Relaxed structures: Fm-3m SrSe(100) on P63/mmc Li3P(0001)

5 cells of SrSe(100) on 6 of Li3P(0001), with [011] along [11-20]; the film is strained by −0.8% and −4.5% in the plane and +0.9% along its normal. The learned potential PET-MAD placed the film on the substrate, for up to three pairs of terminations. DFT then relaxed up to 6 Å on each side of the interface, with the rest of the substrate held and the rest of the film rigid, and the same atoms of each slab alone.

The interface (108 Li, 36 P, 30 Se and 30 Sr atoms), relaxed in r2SCAN+rVV10:
204
Lattice="4.221 0 0 0 21.9332 0 0 0 53.76" pbc="T T F"
Li 2.112 1.22 7.283
Li 0.001 4.876 7.283
Li 2.112 8.531 7.283
Li 0.001 12.187 7.283
Li 2.112 15.842 7.283
Li 0.001 19.498 7.283
P 4.22 2.437 8.418
P 2.11 6.093 8.418
P 4.22 9.748 8.418
P 2.11 13.404 8.418
P 4.22 17.059 8.418
P 2.11 20.715 8.418
Li 0 0 8.531
Li 2.11 3.655 8.531
Li 0 7.311 8.531
Li 2.11 10.966 8.531
Li 0 14.622 8.531
Li 2.11 18.277 8.531
Li 2.109 1.218 9.707
Li 4.219 4.874 9.707
Li 2.109 8.529 9.707
Li 4.219 12.185 9.707
Li 2.109 15.84 9.707
Li 4.219 19.496 9.707
Li 4.219 2.437 10.943
Li 2.108 6.093 10.943
Li 4.219 9.748 10.943
Li 2.108 13.404 10.943
Li 4.219 17.059 10.943
Li 2.108 20.715 10.943
Li 0 0 12.181
P 2.111 1.218 12.181
Li 2.111 3.655 12.181
P 0 4.874 12.181
Li 0 7.311 12.181
P 2.111 8.53 12.181
Li 2.111 10.967 12.181
P 0 12.185 12.181
Li 0 14.622 12.181
P 2.111 15.841 12.181
Li 2.111 18.278 12.181
P 0 19.496 12.181
Li 0 2.437 13.432
Li 2.111 6.093 13.432
Li 0 9.748 13.432
Li 2.111 13.404 13.432
Li 0 17.059 13.432
Li 2.111 20.715 13.432
Li 2.111 1.218 14.696
Li 0 4.874 14.696
Li 2.111 8.53 14.696
Li 0 12.185 14.696
Li 2.111 15.841 14.696
Li 0 19.496 14.696
Li 0 0 15.947
P 0 2.437 15.947
Li 2.111 3.655 15.947
P 2.111 6.093 15.947
Li 0 7.311 15.947
P 0 9.748 15.947
Li 2.111 10.967 15.947
P 2.111 13.404 15.947
Li 0 14.622 15.947
P 0 17.059 15.947
Li 2.111 18.278 15.947
P 2.111 20.715 15.947
Li 2.111 1.218 17.199
Li 0 4.874 17.199
Li 2.111 8.53 17.199
Li 0 12.185 17.199
Li 2.111 15.841 17.199
Li 0 19.496 17.199
Li 0 2.437 18.463
Li 2.111 6.093 18.463
Li 0 9.748 18.463
Li 2.111 13.404 18.463
Li 0 17.059 18.463
Li 2.111 20.715 18.463
Li 0 0 19.714
P 2.111 1.218 19.714
Li 2.111 3.655 19.714
P 0 4.874 19.714
Li 0 7.311 19.714
P 2.111 8.53 19.714
Li 2.111 10.967 19.714
P 0 12.185 19.714
Li 0 14.622 19.714
P 2.111 15.841 19.714
Li 2.111 18.278 19.714
P 0 19.496 19.714
Li 0 2.437 20.965
Li 2.111 6.093 20.965
Li 0 9.748 20.965
Li 2.111 13.404 20.965
Li 0 17.059 20.965
Li 2.111 20.715 20.965
Li 2.111 1.218 22.23
Li 0 4.874 22.23
Li 2.111 8.53 22.23
Li 0 12.185 22.23
Li 2.111 15.841 22.23
Li 0 19.496 22.23
Li 2.105 3.649 23.367
P 2.107 6.086 23.374
Li 4.217 7.314 23.42
Li 0.005 0.003 23.492
P 4.218 2.436 23.463
P 4.216 9.746 23.466
Li 2.11 10.973 23.462
P 2.114 13.398 23.5
Li 0.001 14.619 23.508
P 0.004 17.058 23.522
Li 2.118 18.28 23.531
P 2.119 20.721 23.518
Li 4.199 4.858 24.573
Li 2.119 1.234 24.726
Li 2.099 8.564 24.675
Li 0.012 12.154 24.748
Li 2.102 15.816 24.785
Li 0.028 19.528 24.803
Li 2.042 6.163 25.772
Li 0.005 2.409 26.009
Li 0.037 9.753 25.986
Li 2.093 13.337 26.034
Li 0.015 17.033 26.062
Li 2.144 20.776 26.077
Li 2.051 3.704 26.59
Li 4.159 7.256 26.875
P 0.018 4.921 26.95
P 2.004 8.386 27.164
Li 2.134 10.829 27.213
Li 0.112 0.183 27.334
P 2.159 1.391 27.266
P 0.076 12.06 27.314
Li 0.009 14.571 27.287
P 2.063 15.823 27.381
Li 2.082 18.368 27.351
P 0.042 19.622 27.417
Li 2.266 5.839 28.111
Li 3.606 3.149 28.42
Li 3.95 9.23 28.455
Li 2.363 13.219 28.502
Li 3.95 17.191 28.525
Li 2.462 21.141 28.522
Se 3.108 4.317 30.721
Sr 1.103 2.016 30.777
Sr 1.016 11.009 30.849
Sr 1.067 15.314 30.84
Sr 0.965 19.599 30.826
Sr 0.984 6.584 30.878
Se 3.174 8.785 30.897
Se 3.108 13.156 30.948
Se 3.155 17.46 30.941
Se 3.135 21.787 30.909
Se 1.026 2.123 33.934
Sr 3.137 4.303 33.942
Se 1.029 6.511 33.954
Sr 3.141 8.739 33.996
Se 1.028 10.918 33.99
Sr 3.135 13.12 34.017
Se 1.027 15.298 34.003
Sr 3.14 17.48 34.015
Se 1.027 19.669 33.996
Sr 3.137 21.843 33.994
Sr 1.028 2.131 37.127
Se 3.138 4.324 37.127
Sr 1.028 6.518 37.127
Se 3.138 8.711 37.127
Sr 1.028 10.904 37.127
Se 3.138 13.097 37.127
Sr 1.028 15.291 37.127
Se 3.138 17.484 37.127
Sr 1.028 19.677 37.127
Se 3.138 21.871 37.127
Se 1.028 2.131 40.282
Sr 3.138 4.324 40.282
Se 1.028 6.518 40.282
Sr 3.138 8.711 40.282
Se 1.028 10.904 40.282
Sr 3.138 13.097 40.282
Se 1.028 15.291 40.282
Sr 3.138 17.484 40.282
Se 1.028 19.677 40.282
Sr 3.138 21.871 40.282
Sr 1.031 2.135 43.438
Se 3.14 4.329 43.412
Sr 1.031 6.521 43.438
Se 3.14 8.715 43.412
Sr 1.031 10.908 43.438
Se 3.14 13.102 43.412
Sr 1.031 15.295 43.438
Se 3.14 17.489 43.412
Sr 1.031 19.681 43.438
Se 3.14 21.875 43.412
Sr 3.142 4.328 46.501
Sr 3.142 8.715 46.501
Sr 3.142 13.102 46.501
Sr 3.142 17.488 46.501
Sr 3.142 21.875 46.501
Se 1.031 2.136 46.586
Se 1.031 6.522 46.586
Se 1.031 10.909 46.586
Se 1.031 15.296 46.586
Se 1.031 19.682 46.586

The strained slab of Fm-3m SrSe(100) alone (30 Se and 30 Sr atoms), relaxed in r2SCAN+rVV10:
60
Lattice="4.221 0 0 0 21.9332 0 0 0 28.8" pbc="T T F"
Se 3.146 4.317 6.522
Se 3.145 8.706 6.52
Se 3.145 13.094 6.523
Se 3.143 17.48 6.523
Se 3.143 21.866 6.522
Sr 1.033 2.124 6.604
Sr 1.036 6.512 6.604
Sr 1.034 10.901 6.604
Sr 1.035 15.287 6.604
Sr 1.032 19.671 6.605
Se 1.03 2.124 9.692
Sr 3.141 4.318 9.663
Se 1.03 6.513 9.692
Sr 3.142 8.704 9.664
Se 1.03 10.899 9.692
Sr 3.141 13.091 9.666
Se 1.03 15.286 9.693
Sr 3.141 17.478 9.668
Se 1.03 19.672 9.693
Sr 3.141 21.864 9.666
Sr 1.03 2.122 12.821
Se 3.141 4.316 12.821
Sr 1.03 6.509 12.821
Se 3.141 8.702 12.821
Sr 1.03 10.896 12.821
Se 3.141 13.089 12.821
Sr 1.03 15.282 12.821
Se 3.141 17.476 12.821
Sr 1.03 19.669 12.821
Se 3.141 21.862 12.821
Se 1.03 2.122 15.976
Sr 3.141 4.316 15.976
Se 1.03 6.509 15.976
Sr 3.141 8.702 15.976
Se 1.03 10.896 15.976
Sr 3.141 13.089 15.976
Se 1.03 15.282 15.976
Sr 3.141 17.476 15.976
Se 1.03 19.669 15.976
Sr 3.141 21.862 15.976
Sr 1.033 2.127 19.132
Se 3.143 4.32 19.105
Sr 1.033 6.513 19.132
Se 3.143 8.707 19.105
Sr 1.033 10.9 19.132
Se 3.143 13.094 19.105
Sr 1.033 15.286 19.132
Se 3.143 17.48 19.105
Sr 1.033 19.673 19.132
Se 3.143 21.867 19.105
Sr 3.144 4.32 22.195
Sr 3.144 8.707 22.195
Sr 3.144 13.093 22.195
Sr 3.144 17.48 22.195
Sr 3.144 21.866 22.195
Se 1.034 2.127 22.28
Se 1.034 6.514 22.28
Se 1.034 10.9 22.28
Se 1.034 15.287 22.28
Se 1.034 19.674 22.28
